Relaxed structures from a DFT study of the aqueous equilibrium [La(H2O)9]³⁺ ⇌ [La(OH)(H2O)7]²⁺ + H2O + H⁺

They can include metastable forms and fragments. Learned potentials proposed many of the starting structures.

A dissolved species (18 H, 1 La and 9 O atoms, charge +3, singlet), relaxed in B3LYP-D4 in a continuum of water:
28
pbc="F F F"
La -0.005 -0.01 0.02
O 0.991 1.844 -1.59
O -2.113 1.2 -1.013
O -1.275 -2.33 -0.211
O 2.398 0.824 0.809
O -0.158 2.138 1.556
O 1.889 -1.671 -0.804
O -0.317 -0.715 -2.522
O -2.063 -0.216 1.696
O 0.71 -1.277 2.241
H -2.696 1.664 -0.391
H 1.395 2.623 -1.178
H 0.388 -0.402 -3.111
H 2.715 0.395 1.62
H -0.951 2.692 1.479
H -2.293 0.591 2.182
H -0.927 -2.94 -0.88
H 1.439 -1.913 2.163
H 1.593 -2.484 -1.243
H 2.527 -1.961 -0.132
H -1.367 -2.859 0.597
H -1.139 -0.38 -2.912
H 3.106 0.688 0.159
H 0.403 2.193 -2.278
H -2.896 -0.523 1.304
H 0.59 2.75 1.476
H -0.003 -1.757 2.691
H -1.941 1.837 -1.725

A dissolved species (16 H, 1 La and 8 O atoms, charge +3, singlet), relaxed in B3LYP-D4 in a continuum of water:
25
pbc="F F F"
La 0.005 -0.019 -0.029
O 0.244 -0.442 -2.618
O 2.17 0.545 1.343
O 1.117 2.102 -1.084
O -0.507 -1.256 2.221
O -0.906 1.774 1.665
O -1.584 -2.024 -0.65
O -2.086 1.128 -1.106
O 1.685 -2.01 -0.337
H -2.532 -1.822 -0.694
H -0.662 2.698 1.495
H 0.342 0.342 -3.182
H 2.631 -0.2 1.761
H 1.833 -2.591 0.425
H 1.747 2.587 -0.528
H -2.372 1.981 -0.742
H -0.521 -2.227 2.204
H 2.083 1.216 2.039
H -0.709 1.627 2.604
H 1.511 -2.605 -1.084
H -2.087 1.244 -2.069
H -0.449 -0.976 -3.037
H 0.543 2.78 -1.477
H 0.026 -1.02 2.996
H -1.521 -2.833 -0.118

A dissolved species (20 H, 1 La and 10 O atoms, charge +3, singlet), relaxed in B3LYP-D4 in a continuum of water:
31
pbc="F F F"
La -0.016 -0.015 0.038
O -2.61 -0.581 -0.437
O 0.345 -1.18 -2.345
O 1.355 1.898 -1.259
O 1.384 1.378 1.816
O -1.327 1.431 -2.015
O -1.289 2.246 0.629
O 1.294 -1.388 2.048
O 2.567 -0.587 -0.511
O -0.602 -2.621 0.164
O -1.345 -0.162 2.369
H -3.011 -1.119 0.263
H -3.178 0.203 -0.504
H -0.477 -1.526 -2.729
H 0.699 -0.58 -3.02
H 1.202 2.819 -0.996
H 2.303 1.742 -1.125
H 1.833 0.661 2.297
H 2.092 1.927 1.445
H -1.982 0.953 -2.547
H -0.661 1.742 -2.648
H -1.537 2.549 -0.263
H -0.75 2.956 1.01
H 0.726 -1.805 2.714
H 1.885 -2.093 1.742
H 2.691 -1.393 -1.037
H 3.158 -0.687 0.251
H 0.162 -3.206 0.291
H -1.086 -2.995 -0.589
H -1.736 -1.026 2.571
H -2.089 0.46 2.38

A dissolved species (14 H, 1 La and 7 O atoms, charge +3, singlet), relaxed in B3LYP-D4 in a continuum of water:
22
pbc="F F F"
La 0.206 -0.018 -0.359
O 2.428 -1.198 -0.99
O 1.168 -0.805 1.953
O -1.653 -0.408 -2.147
O 1.245 2.055 0.823
O -0.944 -2.294 0.153
O -1.711 0.703 1.232
O 0.202 2.016 -2.007
H -2.303 -1.115 -2.001
H -1.507 1.346 1.93
H 0.871 2.936 0.66
H -0.851 -2.643 1.054
H 1.585 -1.681 1.988
H 0.264 2.922 -1.664
H 3.258 -0.836 -0.641
H 0.578 -0.769 2.722
H -0.463 2.051 -2.713
H 1.388 2.005 1.782
H 2.5 -2.161 -0.885
H -2.227 0.003 1.665
H -1.866 -2.46 -0.098
H -2.168 0.355 -2.455

A dissolved species (18 H, 1 La and 9 O atoms, charge +3, singlet), relaxed in B3LYP-D4 in a continuum of water:
28
pbc="F F F"
La -0.038 0.014 0.017
O 1.014 -1.256 -2.055
O -1.769 1.981 0.396
O -2.406 -1.099 -0.405
O -0.851 -0.538 2.478
O 1.551 1.849 -1.081
O 2.367 -0.753 0.816
O -1.002 0.892 -2.314
O -0.017 -2.618 0.48
O 0.906 1.718 1.828
H 1.413 -0.714 -2.755
H 1.676 -1.934 -1.848
H -2.703 1.778 0.229
H -1.749 2.388 1.277
H -3.132 -0.494 -0.624
H -2.747 -1.656 0.314
H -1.496 -1.257 2.567
H -1.219 0.201 2.988
H 1.395 1.94 -2.034
H 2.508 1.712 -0.991
H 2.829 -1.361 0.216
H 3.001 -0.041 0.994
H -1.333 0.195 -2.903
H -1.734 1.525 -2.236
H -0.17 -3.177 -0.298
H 0.815 -2.938 0.861
H 1.573 2.326 1.472
H 1.318 1.317 2.61

A dissolved species (16 H, 1 La and 8 O atoms, charge +3, singlet), relaxed in B3LYP-D4 in a continuum of water:
25
pbc="F F F"
La 0.014 0.015 -0.014
O 0.297 -0.571 -2.552
O 2.154 0.669 1.365
O 1.059 2.136 -1.131
O -0.379 -1.182 2.295
O -0.938 1.827 1.636
O -1.714 -1.925 -0.392
O -2.088 1.106 -1.133
O 1.602 -2.069 -0.091
H -2.391 -1.773 -1.07
H -0.841 1.63 2.581
H 0.412 0.173 -3.164
H 2.695 -0.06 1.706
H 1.524 -2.72 0.624
H 0.448 2.79 -1.507
H -2.382 1.969 -0.8
H -0.713 -2.092 2.251
H 2.031 1.271 2.117
H -0.629 2.741 1.531
H 1.612 -2.587 -0.912
H -2.115 1.178 -2.1
H -0.364 -1.147 -2.968
H 1.687 2.647 -0.597
H 0.375 -1.215 2.905
H -1.355 -2.807 -0.582

A dissolved species (14 H, 1 La and 7 O atoms, charge +3, singlet), relaxed in B3LYP-D4 in a continuum of water:
22
pbc="F F F"
La -0.216 0.185 0.018
O -1.821 -1.613 1.021
O -0.819 -1.016 -2.205
O 2.065 1.073 -0.881
O -1.099 2.077 -1.516
O 1.209 -2.006 -0.088
O 1.303 0.239 2.132
O -1.558 1.598 1.726
H -1.54 -2.542 1.018
H -2.186 -1.456 1.907
H -0.915 -0.503 -3.024
H -0.352 -1.828 -2.458
H 2.038 1.666 -1.649
H 2.756 0.422 -1.081
H -1.06 2.992 -1.194
H -0.801 2.115 -2.44
H 1.955 -2.078 0.529
H 1.557 -2.286 -0.95
H 1.133 -0.415 2.829
H 2.263 0.221 1.991
H -1.39 1.475 2.674
H -2.521 1.68 1.64

A dissolved species (18 H, 1 La and 9 O atoms, charge +3, singlet), relaxed in B3LYP-D4 in a continuum of water:
28
pbc="F F F"
La -0.004 0.078 -0.037
O -2.29 -0.395 -1.255
O 2.602 0.139 -0.59
O -1.485 -1.753 1.223
O 0.591 -2.352 -0.913
O -0.762 2.408 -1.067
O 1.226 2.076 1.22
O 0.419 0.106 -2.671
O -1.572 1.146 1.82
O 1.274 -0.925 2.063
H -2.568 0.225 -1.947
H -3.065 -0.505 -0.682
H 3.163 -0.415 -0.025
H 2.803 -0.136 -1.498
H -1.607 -2.595 0.757
H -1.165 -1.997 2.106
H 1.414 -2.441 -1.419
H 0.641 -3.034 -0.225
H -1.676 2.457 -1.389
H -0.658 3.175 -0.482
H 1.075 2.139 2.176
H 2.19 2.025 1.117
H 0.096 -0.685 -3.132
H -0.011 0.852 -3.119
H -2.469 0.78 1.876
H -1.691 2.108 1.783
H 2.171 -0.588 2.217
H 1.359 -1.891 2.089

A dissolved species (20 H, 1 La and 10 O atoms, charge +3, singlet), relaxed in B3LYP-D4 in a continuum of water:
31
pbc="F F F"
La 0.011 0.062 0.043
O 0.461 -1.041 2.447
O 1.014 1.899 -1.633
O 0.876 -0.855 -2.369
O 2.677 -0.057 0.164
O -1.764 -1.961 0.06
O -1.969 0.33 1.861
O 0.99 1.94 1.639
O -1.298 2.47 -0.013
O -1.8 0.136 -1.955
O 1.273 -2.461 0.092
H 1.326 -0.892 2.859
H -0.186 -0.632 3.045
H 1.41 1.36 -2.338
H 1.735 2.454 -1.296
H 0.148 -1.177 -2.925
H 1.537 -1.564 -2.374
H 2.824 -1.004 -0.005
H 3.143 0.412 -0.545
H -1.809 -2.444 -0.78
H -1.576 -2.639 0.728
H -2.76 -0.186 1.638
H -2.291 1.227 2.042
H 0.302 2.58 1.883
H 1.367 1.633 2.479
H -0.977 2.928 -0.807
H -2.257 2.395 -0.138
H -1.727 0.926 -2.514
H -2.719 0.136 -1.644
H 1.072 -2.888 0.94
H 0.965 -3.084 -0.584

A dissolved species (16 H, 1 La and 8 O atoms, charge +3, singlet), relaxed in B3LYP-D4 in a continuum of water:
25
pbc="F F F"
La 0.013 -0.024 -0.028
O 0.225 -0.46 -2.618
O 2.157 0.55 1.373
O 1.132 2.09 -1.09
O -0.5 -1.274 2.212
O -0.899 1.774 1.66
O -1.583 -2.03 -0.635
O -2.075 1.135 -1.104
O 1.717 -1.993 -0.34
H -2.496 -1.782 -0.851
H -0.667 2.7 1.483
H 0.31 0.322 -3.186
H 2.632 -0.191 1.783
H 1.885 -2.567 0.425
H 1.767 2.572 -0.536
H -2.36 1.984 -0.73
H -0.596 -2.239 2.174
H 2.059 1.213 2.075
H -0.692 1.635 2.598
H 1.541 -2.598 -1.079
H -2.076 1.261 -2.066
H -0.471 -1 -3.026
H 0.559 2.771 -1.478
H 0.078 -1.102 2.972
H -1.66 -2.748 0.013

A dissolved species (16 H, 1 La and 8 O atoms, charge +3, singlet), relaxed in B3LYP-D4 in a continuum of water:
25
pbc="F F F"
La -0.009 -0.016 -0.025
O 0.243 -0.433 -2.614
O 2.158 0.545 1.343
O 1.116 2.099 -1.079
O -0.518 -1.254 2.224
O -0.906 1.787 1.663
O -1.591 -2.022 -0.657
O -2.098 1.136 -1.095
O 1.671 -2.006 -0.342
H -2.54 -1.902 -0.49
H -0.706 2.714 1.458
H 0.355 0.351 -3.175
H 2.635 -0.201 1.743
H 1.835 -2.593 0.413
H 1.736 2.591 -0.517
H -2.37 1.999 -0.745
H -0.529 -2.224 2.214
H 2.075 1.205 2.05
H -0.668 1.674 2.597
H 1.509 -2.594 -1.097
H -2.116 1.23 -2.06
H -0.456 -0.956 -3.039
H 0.551 2.772 -1.492
H -0.001 -1.01 3.008
H -1.376 -2.892 -0.285

A dissolved species (20 H, 1 La and 10 O atoms, charge +3, singlet), relaxed in B3LYP-D4 in a continuum of water:
31
pbc="F F F"
La 0.002 0.008 0.041
O -2.578 -0.566 -0.475
O 0.305 -1.043 -2.404
O 1.411 1.932 -1.204
O 1.381 1.393 1.851
O -1.276 1.479 -2.02
O -1.277 2.268 0.628
O 1.28 -1.38 2.063
O 2.559 -0.616 -0.523
O -0.548 -2.608 0.118
O -1.358 -0.135 2.354
H -2.987 -1.124 0.205
H -3.149 0.216 -0.533
H 0.345 -2.012 -2.425
H -0.414 -0.805 -3.011
H 1.241 2.845 -0.925
H 2.354 1.78 -1.028
H 1.856 0.687 2.323
H 2.069 1.975 1.492
H -1.989 1.064 -2.529
H -0.64 1.796 -2.68
H -1.498 2.579 -0.269
H -0.749 2.974 1.031
H 0.693 -1.712 2.759
H 1.809 -2.147 1.793
H 2.684 -1.147 -1.324
H 3.115 -1.034 0.153
H 0.196 -3.198 0.314
H -0.972 -2.983 -0.67
H -1.774 -0.99 2.544
H -2.088 0.505 2.353

A dissolved species (20 H, 1 La and 10 O atoms, charge +3, singlet), relaxed in B3LYP-D4 in a continuum of water:
31
pbc="F F F"
La -0.018 -0.018 0.043
O -2.601 -0.599 -0.458
O 0.331 -1.172 -2.349
O 1.362 1.893 -1.251
O 1.375 1.381 1.821
O -1.322 1.442 -2.012
O -1.298 2.24 0.637
O 1.292 -1.384 2.057
O 2.558 -0.603 -0.513
O -0.593 -2.627 0.167
O -1.359 -0.166 2.366
H -3.01 -1.139 0.237
H -3.171 0.182 -0.535
H -0.505 -1.441 -2.762
H 0.751 -0.59 -3.002
H 1.226 2.811 -0.97
H 2.309 1.719 -1.126
H 1.833 0.669 2.301
H 2.076 1.942 1.454
H -1.967 0.972 -2.564
H -0.648 1.769 -2.628
H -1.546 2.547 -0.254
H -0.76 2.949 1.022
H 0.728 -1.785 2.737
H 1.872 -2.1 1.755
H 2.688 -1.393 -1.06
H 3.144 -0.723 0.25
H 0.175 -3.206 0.292
H -1.067 -2.994 -0.596
H -1.749 -1.03 2.571
H -2.104 0.454 2.369

A dissolved species with 12 outer waters (42 H, 1 La and 21 O atoms, charge +3, singlet), relaxed in B3LYP-D4 in a continuum of water:
64
pbc="F F F"
La 0.095 -0.054 0.262
O 1.631 1.307 -1.502
O -1.155 2.202 -0.647
O -1.171 -2.515 0.152
O 2.544 0.572 1.285
O -0.206 1.675 2.247
O 1.908 -1.935 -0.377
O -0.61 -0.778 -2.207
O -2.409 -0.053 1.22
O 0.453 -1.322 2.513
H -0.447 2.883 -0.678
H 1.593 2.247 -1.203
H -0.22 -0.179 -2.883
H 2.894 0.056 2.047
H -1.039 2.183 2.197
H -2.754 0.856 1.371
H -0.728 -3.058 -0.539
H 1.038 -2.105 2.442
H 1.508 -2.591 -0.986
H 2.177 -2.432 0.431
H -1.039 -2.984 0.99
H -1.577 -0.764 -2.41
H 3.178 0.395 0.553
H 1.233 1.32 -2.4
H -3.059 -0.523 0.652
H 0.519 2.337 2.276
H -0.4 -1.618 2.91
H -1.551 2.167 -1.55
O 1.11 3.809 -0.51
H 1.377 4.651 -0.906
H 1.524 3.768 0.387
O 0.236 -3.343 -2.047
H 0.179 -3.973 -2.781
H -0.081 -2.469 -2.382
O 0.237 1.236 -3.876
H -0.668 1.624 -3.817
H 0.453 1.155 -4.817
O -2.731 2.647 1.484
H -3.429 3.318 1.507
H -2.3 2.695 0.596
O -3.738 -1.795 -0.424
H -4.455 -2.388 -0.153
H -2.891 -2.274 -0.252
O -3.294 -0.582 -2.791
H -3.616 -1.043 -1.976
H -3.594 -1.118 -3.541
O 3.754 -0.935 3.295
H 4.713 -0.793 3.328
H 3.45 -0.822 4.211
O 3.927 -0.128 -1.054
H 3.255 0.495 -1.412
H 3.393 -0.942 -0.932
O -2.292 1.955 -3.136
H -2.789 1.107 -3.061
H -2.92 2.615 -3.465
O 2.102 3.159 1.923
H 2.465 2.258 1.726
H 2.712 3.581 2.545
O -2.104 -1.691 3.417
H -2.551 -2.53 3.228
H -2.344 -1.098 2.664
O 2.55 -3.051 2.038
H 3.141 -2.438 2.535
H 2.812 -3.952 2.279

A dissolved species with 12 outer waters (42 H, 1 La and 21 O atoms, charge +3, singlet), relaxed in B3LYP-D4 in a continuum of water:
64
pbc="F F F"
La -0.259 -0.159 0.391
O 0.534 1.996 -0.975
O -2.36 0.889 -0.959
O -1.201 -2.673 0.044
O 1.963 0.984 1.404
O -0.86 1.771 2.027
O 1.839 -1.71 -0.127
O -0.263 -0.968 -2.232
O -2.629 -0.66 1.635
O 0.344 -1.29 2.667
H -2.88 0.077 -1.158
H 0.634 2.754 -0.359
H 0.184 -0.41 -2.917
H 2.2 0.596 2.261
H -1.797 1.952 2.263
H -3.046 0.144 2.025
H -0.609 -3.25 -0.482
H 1.248 -1.679 2.664
H 1.617 -2.476 -0.699
H 2.223 -2.072 0.708
H -1.361 -3.107 0.908
H -1.196 -0.989 -2.496
H 2.717 0.766 0.801
H -0.105 2.259 -1.676
H -3.22 -0.938 0.908
H -0.409 2.623 1.869
H -0.278 -2.024 2.861
H -2.054 1.255 -1.819
O -3.511 -1.58 -0.911
H -4.183 -2.127 -1.343
H -2.738 -2.164 -0.727
O -1.179 2.14 -3.114
H -1.477 2.92 -3.606
H -0.516 1.682 -3.679
O 1.073 3.578 1.205
H 1.645 2.81 1.428
H 1.583 4.378 1.397
O 3.84 0.135 -0.426
H 3.653 0.736 -1.182
H 3.201 -0.608 -0.53
O 0.905 0.643 -4.097
H 1.716 1.025 -3.683
H 1.167 0.296 -4.963
O -3.543 1.782 2.487
H -3.937 2.186 1.671
H -4.083 2.064 3.24
O 5.043 -0.629 1.975
H 5.098 0.115 2.595
H 4.762 -0.23 1.122
O 2.814 1.724 -2.448
H 3.207 2.581 -2.676
H 2.033 1.929 -1.873
O 0.659 -3.501 -1.83
H 0.901 -4.126 -2.529
H 0.337 -2.679 -2.27
O 2.902 -2.28 2.325
H 3.709 -1.704 2.295
H 3.198 -3.153 2.622
O -1.8 -3.023 2.728
H -2.33 -2.212 2.553
H -2.298 -3.555 3.366
O -4.196 2.686 0.037
H -3.563 2.049 -0.378
H -5.066 2.448 -0.317

A dissolved species with 12 outer waters (42 H, 1 La and 21 O atoms, charge +3, singlet), relaxed in B3LYP-D4 in a continuum of water:
64
pbc="F F F"
La 0.318 0.687 0.61
O 0.922 2.942 -0.579
O -1.869 1.997 -0.085
O -1.307 -1.449 0.493
O 3.003 1.132 0.833
O 0.658 2.59 2.441
O 1.669 -1.477 -0.365
O -0.076 0.342 -2.015
O -1.632 0.699 2.584
O 1.394 -0.488 2.714
H -2.649 1.422 0.076
H 1.616 3.465 -0.137
H 0.733 0.462 -2.568
H 3.301 0.577 1.57
H -0.099 3.19 2.524
H -1.753 1.578 2.975
H -1.12 -1.922 -0.35
H 1.741 -1.376 2.478
H 1.061 -1.945 -0.98
H 1.842 -2.117 0.365
H -1.153 -2.111 1.21
H -0.711 1.01 -2.357
H 3.437 0.758 0.028
H 1.004 3.113 -1.545
H -2.478 0.5 2.112
H 1.415 3.164 2.18
H 0.745 -0.67 3.428
H -1.894 2.251 -1.031
O 2.2 0.807 -3.504
H 2.876 0.478 -2.858
H 2.33 0.296 -4.317
O -3.572 0.034 0.817
H -4.48 -0.341 0.88
H -2.953 -0.697 0.592
O 2.846 3.793 1.299
H 3.575 4.342 1.623
H 3.202 2.883 1.167
O -0.433 -2.342 -1.931
H -0.453 -1.409 -2.242
H -0.696 -2.92 -2.684
O -6.167 -0.882 1.018
H -6.299 -1.577 1.682
H -6.517 -1.262 0.197
O -1.576 2.53 -2.814
H -2.191 2.516 -3.562
H -0.742 2.938 -3.141
O -1.149 -3.962 -4.05
H -2.074 -4.252 -4.018
H -0.638 -4.786 -4.092
O -0.772 -1.166 4.328
H -1.012 -1.063 5.261
H -1.247 -0.458 3.826
O -0.747 -3.211 2.54
H -1.315 -3.975 2.723
H -0.832 -2.606 3.317
O 3.721 -0.147 -1.469
H 4.551 -0.632 -1.593
H 3.056 -0.803 -1.133
O 1.025 3.259 -3.302
H 1.547 2.449 -3.517
H 1.474 4.003 -3.729
O 1.882 -3.065 1.838
H 2.486 -3.767 2.121
H 0.973 -3.332 2.117

A dissolved species with 12 outer waters (42 H, 1 La and 21 O atoms, charge +3, singlet), relaxed in B3LYP-D4 in a continuum of water:
64
pbc="F F F"
La -0.115 0.538 0.37
O 0.899 2.718 -0.893
O -2.104 2.146 -0.305
O -1.356 -1.766 -0.119
O 2.384 1.195 1.166
O -0.234 2.411 2.266
O 1.599 -1.201 -0.57
O -0.3 0.418 -2.341
O -2.296 0.265 1.894
O 0.436 -0.861 2.5
H -2.984 1.706 -0.306
H 1.255 3.371 -0.254
H 0.619 0.449 -2.675
H 2.685 0.582 1.873
H -1.097 2.85 2.302
H -2.467 -0.401 2.591
H -0.835 -2.318 -0.748
H 1.39 -1.027 2.67
H 1.252 -1.914 -1.143
H 2.477 -1.486 -0.238
H -1.393 -2.286 0.721
H -0.758 -0.316 -2.817
H 3.072 1.104 0.464
H 0.249 3.175 -1.461
H -3.121 0.312 1.365
H 0.424 3.12 2.096
H -0.016 -1.733 2.499
H -1.985 2.544 -1.194
O 1.937 3.854 1.403
H 2.354 2.961 1.464
H 2.575 4.492 1.754
O 4.173 -1.65 0.354
H 4.77 -2.344 0.038
H 4.436 -0.817 -0.105
O -1.71 -1.606 -3.544
H -2.534 -1.613 -2.999
H -1.987 -1.556 -4.471
O -1.172 2.982 -2.744
H -0.922 2.037 -2.872
H -1.529 3.3 -3.586
O 0.125 -3.013 -2.087
H -0.482 -2.666 -2.782
H 0.133 -3.977 -2.182
O 4.315 0.811 -0.787
H 5.052 1.437 -0.852
H 3.75 0.962 -1.586
O 3.163 -0.928 2.77
H 3.667 -1.313 2.014
H 3.744 -0.959 3.544
O -3.631 -1.541 -1.562
H -2.861 -1.696 -0.954
H -4.189 -2.331 -1.485
O 2.41 1.283 -2.675
H 2.636 1.785 -3.473
H 1.955 1.925 -2.078
O -1.264 -3.031 2.298
H -1.947 -2.706 2.93
H -1.167 -3.982 2.449
O -4.331 0.581 0.02
H -4.261 -0.184 -0.602
H -5.271 0.807 0.084
O -2.98 -1.63 3.875
H -2.705 -1.457 4.79
H -3.931 -1.814 3.925

A dissolved species with 12 outer waters (40 H, 1 La and 20 O atoms, charge +3, singlet), relaxed in B3LYP-D4 in a continuum of water:
61
pbc="F F F"
La 0.829 -0.358 -0.626
O 0.541 -0.633 -3.196
O 3.443 -0.447 -0.423
O 1.945 1.763 -1.696
O 1.095 -1.862 1.599
O 1.018 1.401 1.314
O -1.501 -1.416 0.121
O -1.236 1.187 -1.294
O 1.754 -2.697 -1.355
H -2.156 -1.37 -0.611
H 0.494 2.238 1.212
H 0.24 0.158 -3.668
H 3.716 -1.227 0.106
H 2.386 -3.035 -0.692
H 2.622 2.08 -1.066
H -1.799 1.48 -0.535
H 0.494 -2.63 1.495
H 3.755 0.357 0.046
H 0.738 0.995 2.168
H 1.091 -3.411 -1.508
H -0.915 2.027 -1.69
H -0.113 -1.342 -3.417
H 1.311 2.512 -1.796
H 0.767 -1.345 2.373
H -1.372 -2.367 0.356
O -0.041 3.63 -1.759
H -0.19 3.844 -0.803
H -0.18 4.445 -2.262
O 0.092 -0.083 3.422
H -0.876 -0.104 3.219
H 0.179 -0.011 4.384
O -0.691 -3.899 0.826
H -0.58 -4.26 -0.086
H -1.243 -4.531 1.309
O -0.462 3.639 0.912
H -0.44 4.385 1.556
H -1.356 3.23 0.978
O 3.516 -2.863 0.881
H 2.73 -2.586 1.407
H 4.088 -3.375 1.471
O 3.57 2.088 0.616
H 4.101 2.692 1.156
H 2.719 1.946 1.093
O -0.305 -4.44 -1.82
H -0.176 -5.291 -2.264
H -0.779 -3.855 -2.464
O -2.716 2.087 0.836
H -2.732 1.328 1.471
H -3.638 2.348 0.693
O -2.922 -0.8 -2.151
H -3.852 -0.553 -2.26
H -2.414 0.04 -2.053
O -2.399 -0.146 2.345
H -2.14 -0.683 1.551
H -3.152 -0.604 2.747
O -1.374 -2.566 -3.492
H -1.695 -2.811 -4.373
H -2.073 -1.99 -3.092
O -0.308 5.748 2.674
H -0.97 6.438 2.508
H -0.436 5.507 3.605

A dissolved species with 12 outer waters (40 H, 1 La and 20 O atoms, charge +3, singlet), relaxed in B3LYP-D4 in a continuum of water:
61
pbc="F F F"
La -0.683 0.235 -0.131
O -0.272 -0.166 -2.749
O 1.273 0.966 1.491
O 0.347 2.375 -1.155
O -1.292 -1.115 2.03
O -1.703 1.965 1.558
O -2.252 -1.781 -0.738
O -2.769 1.312 -1.266
O 1.078 -1.763 -0.136
H -1.879 -2.588 -0.324
H -1.789 2.879 1.247
H -0.323 0.618 -3.342
H 1.892 0.219 1.7
H 1.768 -1.642 0.561
H 0.976 2.906 -0.615
H -2.514 2.161 -1.695
H -1.186 -2.067 1.828
H 0.894 1.261 2.353
H -1.196 2.011 2.403
H 1.551 -1.79 -1.005
H -3.298 0.837 -1.944
H -0.947 -0.794 -3.102
H -0.296 2.987 -1.573
H -0.909 -0.991 2.929
H -2.305 -1.959 -1.704
O -0.075 1.751 3.743
H -0.133 0.878 4.206
H 0.234 2.399 4.394
O 2.122 -1.49 -2.636
H 1.287 -0.999 -2.834
H 2.115 -2.258 -3.227
O -2.332 -1.799 -3.482
H -2.415 -2.5 -4.146
H -3.113 -1.205 -3.585
O 5.493 -0.905 1.431
H 5.876 -0.143 1.894
H 6.042 -1.656 1.706
O -4.295 0.075 -3.28
H -5.171 -0.231 -2.993
H -4.472 0.687 -4.013
O -0.551 1.986 -4.519
H 0.286 2.336 -4.865
H -1.053 1.719 -5.305
O -0.754 -3.554 0.755
H -0.554 -4.498 0.839
H 0.052 -3.115 0.39
O -0.219 -0.82 4.551
H -0.758 -1.146 5.287
H 0.634 -1.317 4.591
O 2.803 -1.214 1.894
H 2.652 -1.595 2.788
H 3.779 -1.127 1.775
O -1.716 3.506 -2.563
H -1.382 3.112 -3.402
H -2.03 4.398 -2.775
O 2.283 3.333 0.535
H 2.043 2.489 0.99
H 2.056 4.032 1.166
O 2.179 -2.161 4.438
H 2.093 -3.126 4.507
H 2.825 -1.92 5.123

A dissolved species with 12 outer waters (40 H, 1 La and 20 O atoms, charge +3, singlet), relaxed in B3LYP-D4 in a continuum of water:
61
pbc="F F F"
La 0.358 -0.196 -0.361
O 0.592 -0.587 -2.943
O 2.644 0.164 0.854
O 1.525 1.878 -1.413
O 0.101 -1.314 2.037
O -0.256 1.824 1.263
O -1.518 -2.084 -0.72
O -1.767 1.009 -1.412
O 1.669 -2.407 -0.777
H -2.411 -1.679 -0.811
H 0.576 2.148 1.685
H 0.041 0.028 -3.474
H 2.79 -0.551 1.514
H 1.965 -3.047 -0.092
H 2.14 2.467 -0.926
H -1.826 1.942 -1.1
H 0.978 -1.475 2.458
H 2.593 0.993 1.383
H -0.813 1.447 1.986
H 1.207 -2.928 -1.466
H -1.649 1.074 -2.389
H 0.303 -1.499 -3.158
H 0.985 2.487 -1.966
H -0.408 -0.699 2.613
H -1.591 -2.667 0.072
O 2.22 2.582 2.117
H 2.631 3.155 1.428
H 2.54 2.896 2.976
O 3.204 3.743 -0.131
H 2.989 4.657 -0.379
H 4.158 3.657 -0.285
O -0.127 3.644 -2.759
H -0.672 3.809 -1.955
H 0.206 4.506 -3.05
O 2.6 -4.157 1.174
H 1.992 -4.856 1.466
H 3.419 -4.619 0.932
O -1.017 1.395 -4.018
H -1.585 1.488 -4.797
H -0.712 2.301 -3.775
O -3.818 -0.571 -0.674
H -4.585 -0.579 -1.265
H -3.209 0.137 -1.003
O 2.677 -1.892 2.7
H 2.756 -2.776 2.27
H 3.126 -1.953 3.556
O -1.713 -3.29 1.721
H -0.945 -2.727 1.988
H -1.526 -4.19 2.024
O -0.135 -3.241 -2.748
H -0.827 -2.984 -2.093
H -0.477 -3.999 -3.243
O -3.606 -1.187 2.042
H -3.758 -0.937 1.104
H -3.082 -2.014 1.99
O -1.718 0.434 3.101
H -1.933 0.671 4.015
H -2.483 -0.103 2.756
O -1.521 3.547 -0.394
H -1.057 3.071 0.341
H -2.24 4.055 0.01

A dissolved species with 12 outer waters (40 H, 1 La and 20 O atoms, charge +3, singlet), relaxed in B3LYP-D4 in a continuum of water:
61
pbc="F F F"
La 0.27 0.268 -0.178
O 0.615 -0.16 -2.762
O 2.376 0.881 1.257
O 1.519 2.34 -1.194
O -0.465 -0.74 2.141
O -0.601 2.218 1.319
O -1.411 -1.755 -0.686
O -1.916 1.268 -1.163
O 1.797 -1.843 -0.265
H -2.135 -1.687 -0.017
H -0.92 2.978 0.786
H 0.438 0.634 -3.315
H 2.707 0.223 1.912
H 2.146 -2.223 0.573
H 2.06 2.805 -0.537
H -1.985 2.238 -1.018
H -0.359 -1.715 2.231
H 2.175 1.669 1.805
H 0.053 2.566 1.969
H 1.304 -2.594 -0.662
H -2.218 1.102 -2.085
H -0.029 -0.823 -3.091
H 1.044 3.046 -1.699
H -0.064 -0.345 2.952
H -0.984 -2.632 -0.581
O 1.378 2.722 3.122
H 1.203 1.982 3.751
H 1.619 3.496 3.652
O -3.113 -1.089 1.342
H -2.289 -0.854 1.824
H -3.541 -1.764 1.891
O 3.113 -0.845 3.282
H 3.998 -0.844 3.676
H 2.955 -1.76 2.939
O -0.282 2 -4.32
H -0.048 2.043 -5.259
H -1.196 1.622 -4.282
O 0.06 4.103 -2.669
H 0.466 4.874 -3.093
H -0.108 3.438 -3.385
O -1.627 -1.737 -3.387
H -1.821 -2.6 -3.783
H -1.715 -1.847 -2.408
O 2.442 -3.156 2.09
H 1.507 -3.427 2.25
H 2.967 -3.971 2.069
O -2.618 0.738 -3.786
H -3.513 0.827 -4.145
H -2.403 -0.228 -3.781
O 0.173 -4.001 -0.987
H 0.37 -4.785 -0.451
H 0.063 -4.332 -1.893
O 0.885 0.316 4.297
H 1.735 -0.15 4.099
H 0.649 0.083 5.208
O -1.662 3.949 -0.57
H -2.36 4.619 -0.536
H -1.089 4.174 -1.343
O -0.259 -3.497 2.308
H -0.694 -3.921 3.065
H -0.664 -3.898 1.522
